Relaxed structures: Fm-3m SrO(100) on P4/nmm LaOCl(001)

5 cells of SrO(100) on 4 of LaOCl(001), with [031] along [100]; the film is strained by +0.7% and +0.7% in the plane and −0.1% along its normal. The learned potential PET-MAD placed the film on the substrate, for up to three pairs of terminations. DFT then relaxed up to 6 Å on each side of the interface, with the rest of the substrate held and the rest of the film rigid, and the same atoms of each slab alone.

The interface (24 Cl, 24 La, 59 O and 35 Sr atoms), relaxed in r2SCAN+rVV10:
142
Lattice="8.1982 0 0 0 8.1982 0 0 0 51.2" pbc="T T F"
Cl 2.048 0.003 6.838
Cl 6.147 0.003 6.838
Cl 2.048 4.102 6.838
Cl 6.147 4.102 6.838
La 0.003 2.049 8.252
La 4.102 2.049 8.252
La 0.003 6.148 8.252
La 4.102 6.148 8.252
O 0.005 0.001 9.466
O 4.105 0.001 9.466
O 2.054 2.05 9.463
O 6.153 2.05 9.463
O 0.005 4.1 9.466
O 4.105 4.1 9.466
O 2.054 6.149 9.463
O 6.153 6.149 9.463
La 2.052 0.002 10.674
La 6.151 0.002 10.674
La 2.052 4.101 10.674
La 6.151 4.101 10.674
Cl 0 2.05 12.027
Cl 4.099 2.05 12.027
Cl 0 6.149 12.027
Cl 4.099 6.149 12.027
Cl 2.05 0 13.829
Cl 6.149 0 13.829
Cl 2.05 4.099 13.829
Cl 6.149 4.099 13.829
La 0 2.05 15.16
La 4.099 2.05 15.16
La 0 6.149 15.16
La 4.099 6.149 15.16
O 0 0 16.372
O 4.099 0 16.372
O 2.05 2.05 16.372
O 6.149 2.05 16.372
O 0 4.099 16.372
O 4.099 4.099 16.372
O 2.05 6.149 16.372
O 6.149 6.149 16.372
La 2.05 0 17.585
La 6.149 0 17.585
La 2.05 4.099 17.585
La 6.149 4.099 17.585
Cl 0 2.05 18.916
Cl 4.099 2.05 18.916
Cl 0 6.149 18.916
Cl 4.099 6.149 18.916
Cl 2.05 0 20.718
Cl 6.149 0 20.718
Cl 2.05 4.099 20.718
Cl 6.149 4.099 20.718
La 4.108 2.054 22.054
La 8.195 2.061 22.058
La 4.099 6.144 22.055
La 8.188 6.151 22.057
O -0.001 0.012 23.269
O 2.059 2.053 23.263
O 6.157 2.056 23.273
O 4.1 4.096 23.271
O 8.196 4.113 23.27
O 2.04 6.152 23.266
O 6.136 6.152 23.271
O 4.098 8.195 23.266
La 2.048 0.001 24.457
La 6.146 0.009 24.484
La 2.051 4.098 24.479
La 6.148 4.11 24.509
Cl 4.167 2.006 25.859
Cl 0.069 2.135 25.864
Cl 4.034 6.096 25.857
Cl 8.105 6.208 25.867
Sr 5.172 1.967 28.941
Sr 0.266 3.603 28.944
Sr 3.549 5.277 28.947
Sr 1.9 0.344 29.001
O 7.623 1.114 29.039
O 2.692 2.821 29.014
O 6.018 4.417 28.955
O 1.124 6.078 29.048
Sr 6.847 6.885 28.957
O 4.376 7.737 29.023
O 1.907 0.346 31.477
Sr 7.635 1.158 31.504
O 5.178 1.985 31.479
Sr 2.727 2.81 31.498
O 0.257 3.613 31.473
Sr 6.005 4.433 31.487
O 3.559 5.26 31.481
Sr 1.09 6.068 31.506
O 6.826 6.883 31.477
Sr 4.374 7.718 31.503
Sr 1.906 0.34 34.061
O 7.645 1.16 34.061
Sr 5.185 1.98 34.061
O 2.726 2.8 34.061
Sr 0.267 3.619 34.061
O 6.005 4.439 34.061
Sr 3.546 5.259 34.061
O 1.086 6.079 34.061
Sr 6.825 6.899 34.061
O 4.366 7.718 34.061
O 1.906 0.34 36.633
Sr 7.645 1.16 36.633
O 5.185 1.98 36.633
Sr 2.726 2.8 36.633
O 0.267 3.619 36.633
Sr 6.005 4.439 36.633
O 3.546 5.259 36.633
Sr 1.086 6.079 36.633
O 6.825 6.899 36.633
Sr 4.366 7.718 36.633
Sr 1.906 0.34 39.204
O 7.645 1.16 39.204
Sr 5.185 1.98 39.204
O 2.726 2.8 39.204
Sr 0.267 3.619 39.204
O 6.005 4.439 39.204
Sr 3.546 5.259 39.204
O 1.086 6.079 39.204
Sr 6.825 6.899 39.204
O 4.366 7.718 39.204
O 1.903 0.339 41.776
Sr 7.645 1.161 41.775
O 5.182 1.979 41.776
Sr 2.726 2.8 41.775
O 0.263 3.618 41.776
Sr 6.006 4.44 41.775
O 3.543 5.258 41.776
Sr 1.087 6.08 41.775
O 6.822 6.898 41.776
Sr 4.366 7.719 41.775
O 7.643 1.153 44.247
O 2.724 2.793 44.247
O 6.004 4.432 44.247
O 1.085 6.072 44.247
O 4.364 7.712 44.247
Sr 1.905 0.338 44.313
Sr 5.184 1.978 44.313
Sr 0.265 3.617 44.313
Sr 3.544 5.257 44.313
Sr 6.824 6.896 44.313

The strained slab of Fm-3m SrO(100) alone (35 O and 35 Sr atoms), relaxed in r2SCAN+rVV10:
70
Lattice="8.1982 0 0 0 8.1982 0 0 0 28.8" pbc="T T F"
Sr 1.899 0.357 6.732
Sr 5.178 1.997 6.732
Sr 0.26 3.637 6.732
Sr 3.539 5.276 6.732
Sr 6.818 6.916 6.732
O 7.638 1.175 6.789
O 2.719 2.815 6.789
O 5.998 4.454 6.789
O 1.079 6.094 6.789
O 4.359 7.734 6.789
O 1.899 0.357 9.242
O 5.178 1.997 9.242
O 0.26 3.637 9.242
O 3.539 5.276 9.242
O 6.818 6.916 9.242
Sr 7.638 1.177 9.268
Sr 2.719 2.817 9.268
Sr 5.998 4.457 9.268
Sr 1.079 6.096 9.268
Sr 4.359 7.736 9.268
Sr 1.9 0.358 11.829
O 7.639 1.178 11.829
Sr 5.179 1.998 11.829
O 2.72 2.818 11.829
Sr 0.261 3.638 11.829
O 5.999 4.457 11.829
Sr 3.54 5.277 11.829
O 1.08 6.097 11.829
Sr 6.819 6.917 11.829
O 4.36 7.737 11.829
O 1.9 0.358 14.4
Sr 7.639 1.178 14.4
O 5.179 1.998 14.4
Sr 2.72 2.818 14.4
O 0.261 3.638 14.4
Sr 5.999 4.457 14.4
O 3.54 5.277 14.4
Sr 1.08 6.097 14.4
O 6.819 6.917 14.4
Sr 4.36 7.737 14.4
Sr 1.9 0.358 16.971
O 7.639 1.178 16.971
Sr 5.179 1.998 16.971
O 2.72 2.818 16.971
Sr 0.261 3.638 16.971
O 5.999 4.457 16.971
Sr 3.54 5.277 16.971
O 1.08 6.097 16.971
Sr 6.819 6.917 16.971
O 4.36 7.737 16.971
O 1.897 0.357 19.544
Sr 7.639 1.179 19.543
O 5.176 1.997 19.544
Sr 2.72 2.818 19.543
O 0.257 3.637 19.544
Sr 6 4.458 19.543
O 3.537 5.276 19.544
Sr 1.081 6.098 19.543
O 6.816 6.916 19.544
Sr 4.36 7.737 19.543
O 7.637 1.171 22.015
O 2.718 2.811 22.015
O 5.998 4.451 22.015
O 1.079 6.09 22.015
O 4.358 7.73 22.015
Sr 1.899 0.356 22.081
Sr 5.178 1.996 22.081
Sr 0.259 3.635 22.081
Sr 3.538 5.275 22.081
Sr 6.818 6.915 22.081
